Relaxed structures: Rb2TeAt6

One point defect at a time was put into Rb2TeAt6: Rb vacancy; At-on-Te antisite; Te-on-At antisite (5-fold site). The perfect cell has 36 atoms. Its lattice was held, and the atoms relaxed.

Rb2TeAt6 (I4/m), relaxed in r2SCAN:
{"group": "I4/m", "cell": {"a": 8.229, "c": 12.737}, "sites": [["At", "4e", 0, 0, 0.2416], ["At", "8h", 0.1885, 0.705, 0.5], ["Rb", "4d", 0, 0.5, 0.25], ["Te", "2a", 0, 0, 0]]}

A neutral Rb vacancy in Rb2TeAt6 (I4/m), 36-atom cell, relaxed in r2SCAN:
{"group": "I-4", "cell": {"a": 11.638, "c": 25.474}, "sites": [["At", "8g", 0.0074, 0.6958, 0.8719], ["At", "8g", 0.0083, 0.1978, 0.6243], ["At", "8g", 0.0087, 0.195, 0.125], ["At", "8g", 0.009, 0.6981, 0.3769], ["At", "8g", 0.2428, 0.2561, 0.2547], ["At", "8g", 0.2465, 0.2492, 0.9955], ["Rb", "2a", 0, 0, 0], ["Rb", "2b", 0, 0, 0.5], ["Rb", "2c", 0, 0.5, 0.25], ["Rb", "4e", 0, 0, 0.2509], ["Rb", "4f", 0, 0.5, 0.5021], ["Te", "8g", 0.2477, 0.2503, 0.8739]]}

A neutral Rb vacancy in Rb2TeAt6 (I4/m), 36-atom cell, relaxed in PBEsol:
{"group": "I-4", "cell": {"a": 11.279, "c": 25.132}, "sites": [["At", "8g", 0.0147, 0.6969, 0.3757], ["At", "8g", 0.0152, 0.1918, 0.1251], ["At", "8g", 0.0155, 0.6909, 0.8726], ["At", "8g", 0.0155, 0.1952, 0.6243], ["At", "8g", 0.2455, 0.7456, 0.2463], ["At", "8g", 0.2486, 0.2496, 0.996], ["Rb", "2a", 0, 0, 0], ["Rb", "2b", 0, 0, 0.5], ["Rb", "2c", 0, 0.5, 0.25], ["Rb", "4e", 0, 0, 0.2508], ["Rb", "4f", 0, 0.5, 0.5007], ["Te", "8g", 0.2465, 0.2506, 0.8737]]}

A neutral At-on-Te antisite in Rb2TeAt6 (I4/m), 36-atom cell, spin-polarized, relaxed in r2SCAN:
{"group": "I4/m", "cell": {"a": 11.638, "c": 25.474}, "sites": [["At", "2a", 0, 0, 0], ["At", "4e", 0, 0, 0.1356], ["At", "4e", 0, 0, 0.3795], ["At", "8g", 0, 0.5, 0.1292], ["At", "8h", 0.047, 0.2603, 0.5], ["At", "8h", 0.0658, 0.2603, 0], ["At", "16i", 0.0497, 0.758, 0.2521], ["Rb", "16i", 0.2439, 0.7505, 0.1287], ["Te", "2b", 0, 0, 0.5], ["Te", "4d", 0, 0.5, 0.25]]}

A neutral At-on-Te antisite in Rb2TeAt6 (I4/m), 36-atom cell, spin-polarized, relaxed in PBEsol:
{"group": "I4/m", "cell": {"a": 11.279, "c": 25.132}, "sites": [["At", "2a", 0, 0, 0], ["At", "4e", 0, 0, 0.1346], ["At", "4e", 0, 0, 0.3786], ["At", "8g", 0, 0.5, 0.1286], ["At", "8h", 0.0506, 0.2667, 0.5], ["At", "8h", 0.0696, 0.2683, 0], ["At", "16i", 0.0485, 0.7648, 0.2515], ["Rb", "16i", 0.2456, 0.7501, 0.1295], ["Te", "2b", 0, 0, 0.5], ["Te", "4d", 0, 0.5, 0.25]]}

A neutral Te-on-At antisite (5-fold site) in Rb2TeAt6 (I4/m), 36-atom cell, spin-polarized, relaxed in r2SCAN:
{"group": "I4", "cell": {"a": 11.638, "c": 25.474}, "sites": [["At", "2a", 0, 0, 0.1218], ["At", "2a", 0, 0, 0.3813], ["At", "2a", 0, 0, 0.6228], ["At", "4b", 0, 0.5, 0.1299], ["At", "4b", 0, 0.5, 0.3713], ["At", "8c", 0.0499, 0.2588, 0.9941], ["At", "8c", 0.0506, 0.7585, 0.2509], ["At", "8c", 0.0522, 0.7593, 0.752], ["At", "8c", 0.0545, 0.2582, 0.5022], ["Rb", "8c", 0.2393, 0.2445, 0.125], ["Rb", "8c", 0.244, 0.2484, 0.3745], ["Te", "2a", 0, 0, 0.5029], ["Te", "2a", 0, 0, 0.8802], ["Te", "2a", 0, 0, 0.9914], ["Te", "4b", 0, 0.5, 0.2513]]}

A neutral Te-on-At antisite (5-fold site) in Rb2TeAt6 (I4/m), 36-atom cell, spin-polarized, relaxed in PBEsol:
{"group": "I4", "cell": {"a": 11.279, "c": 25.132}, "sites": [["At", "2a", 0, 0, 0.1212], ["At", "2a", 0, 0, 0.3802], ["At", "2a", 0, 0, 0.623], ["At", "4b", 0, 0.5, 0.1291], ["At", "4b", 0, 0.5, 0.3719], ["At", "8c", 0.052, 0.2658, 0.9962], ["At", "8c", 0.0537, 0.765, 0.251], ["At", "8c", 0.0542, 0.7657, 0.7515], ["At", "8c", 0.0576, 0.2647, 0.5014], ["Rb", "8c", 0.242, 0.2451, 0.1253], ["Rb", "8c", 0.2487, 0.75, 0.8746], ["Te", "2a", 0, 0, 0.5019], ["Te", "2a", 0, 0, 0.8782], ["Te", "2a", 0, 0, 0.9905], ["Te", "4b", 0, 0.5, 0.2511]]}
